Relaxed surfaces of Zr3Ga2N2 (R-3m)

Miller indices refer to the conventional cell with roughly a = 3.2 Å, c = 34.7 Å. A slab's termination, or an adsorbate's site, needn't be the most stable one. Unless it was free, the lattice is the bulk crystal's, which may come from another functional.

A (0001) slab (2 Ga, 2 N and 3 Zr atoms), relaxed in RPBE:
7
Lattice="3.2532 0 0 -1.6266 2.8173 0 0 0 24.9486" pbc="T T F"
Ga 0 0 7.562
Zr 0 1.878 9.817
N 1.627 0.939 11.157
Zr 0 0 12.474
N 0 1.878 13.792
Zr 1.627 0.939 15.132
Ga 0 0 17.387

A (0001) slab with CO added as an adsorbate (1 C, 6 Ga, 6 N, 1 O and 9 Zr atoms), relaxed in RPBE with the first 15 atoms held:
23
Lattice="0 5.6347 0 -4.8798 2.8173 0 0 0 24.9486" pbc="T T F"
Ga 0 0 6.312
Ga -1.627 2.817 6.312
Ga -3.253 5.635 6.312
Zr -3.253 1.878 8.567
Zr 0 1.878 8.567
Zr -1.627 4.696 8.567
N -1.627 0.939 9.907
N -3.253 3.756 9.907
N 0 3.756 9.907
Zr 0 0 11.224
Zr -1.627 2.817 11.224
Zr -3.253 5.635 11.224
N -3.253 1.878 12.542
N 0 1.878 12.542
N -1.627 4.696 12.542
Zr -1.625 0.938 13.885
Zr -3.254 3.755 13.884
Zr 0 3.759 13.884
Ga -4.879 2.822 16.076
Ga -1.623 2.818 16.139
Ga -3.257 5.634 16.139
C -0.012 5.634 18.121
O -0.018 5.634 19.274

A (0001) slab with CO added as an adsorbate (1 C, 6 Ga, 6 N, 1 O and 9 Zr atoms), relaxed in RPBE with the first 15 atoms held:
23
Lattice="0 5.6347 0 -4.8798 2.8173 0 0 0 24.9486" pbc="T T F"
Ga 0 0 6.312
Ga -1.627 2.817 6.312
Ga -3.253 5.635 6.312
Zr -3.253 1.878 8.567
Zr 0 1.878 8.567
Zr -1.627 4.696 8.567
N -1.627 0.939 9.907
N -3.253 3.756 9.907
N 0 3.756 9.907
Zr 0 0 11.224
Zr -1.627 2.817 11.224
Zr -3.253 5.635 11.224
N -3.253 1.878 12.542
N 0 1.878 12.542
N -1.627 4.696 12.542
Zr -4.879 6.573 13.839
Zr -1.616 0.934 13.896
Zr -3.243 3.75 13.896
Ga -3.335 5.681 16.031
Ga -1.619 2.909 16.19
Ga -0.076 5.586 16.189
C -0.969 4.326 17.784
O -0.933 4.303 18.963

A (0001) slab with CO added as an adsorbate (1 C, 6 Ga, 6 N, 1 O and 9 Zr atoms), relaxed in RPBE with the first 15 atoms held:
23
Lattice="0 5.6347 0 -4.8798 2.8173 0 0 0 24.9486" pbc="T T F"
Ga 0 0 6.312
Ga -1.627 2.817 6.312
Ga -3.253 5.635 6.312
Zr -3.253 1.878 8.567
Zr 0 1.878 8.567
Zr -1.627 4.696 8.567
N -1.627 0.939 9.907
N -3.253 3.756 9.907
N 0 3.756 9.907
Zr 0 0 11.224
Zr -1.627 2.817 11.224
Zr -3.253 5.635 11.224
N -3.253 1.878 12.542
N 0 1.878 12.542
N -1.627 4.696 12.542
Zr -1.623 0.937 13.816
Zr -0.007 3.748 13.914
Zr -3.25 3.767 13.914
Ga -1.653 2.848 16.128
Ga -3.293 5.641 16.128
Ga -4.636 8.31 16.124
C -1.781 6.662 17.059
O -0.799 6.094 17.702

A (0001) slab (6 Ga, 6 N and 9 Zr atoms), relaxed in RPBE with the first 15 atoms held:
21
Lattice="0 5.6347 0 -4.8798 2.8173 0 0 0 24.9486" pbc="T T F"
Ga 0 0 6.312
Ga -1.627 2.817 6.312
Ga -3.253 5.635 6.312
Zr -3.253 1.878 8.567
Zr 0 1.878 8.567
Zr -1.627 4.696 8.567
N -1.627 0.939 9.907
N -3.253 3.756 9.907
N 0 3.756 9.907
Zr 0 0 11.224
Zr -1.627 2.817 11.224
Zr -3.253 5.635 11.224
N -3.253 1.878 12.542
N 0 1.878 12.542
N -1.627 4.696 12.542
Zr -1.627 0.939 13.884
Zr -3.253 3.756 13.884
Zr 0 3.757 13.884
Ga 0 0.001 16.14
Ga -1.626 2.817 16.14
Ga -3.254 5.634 16.14
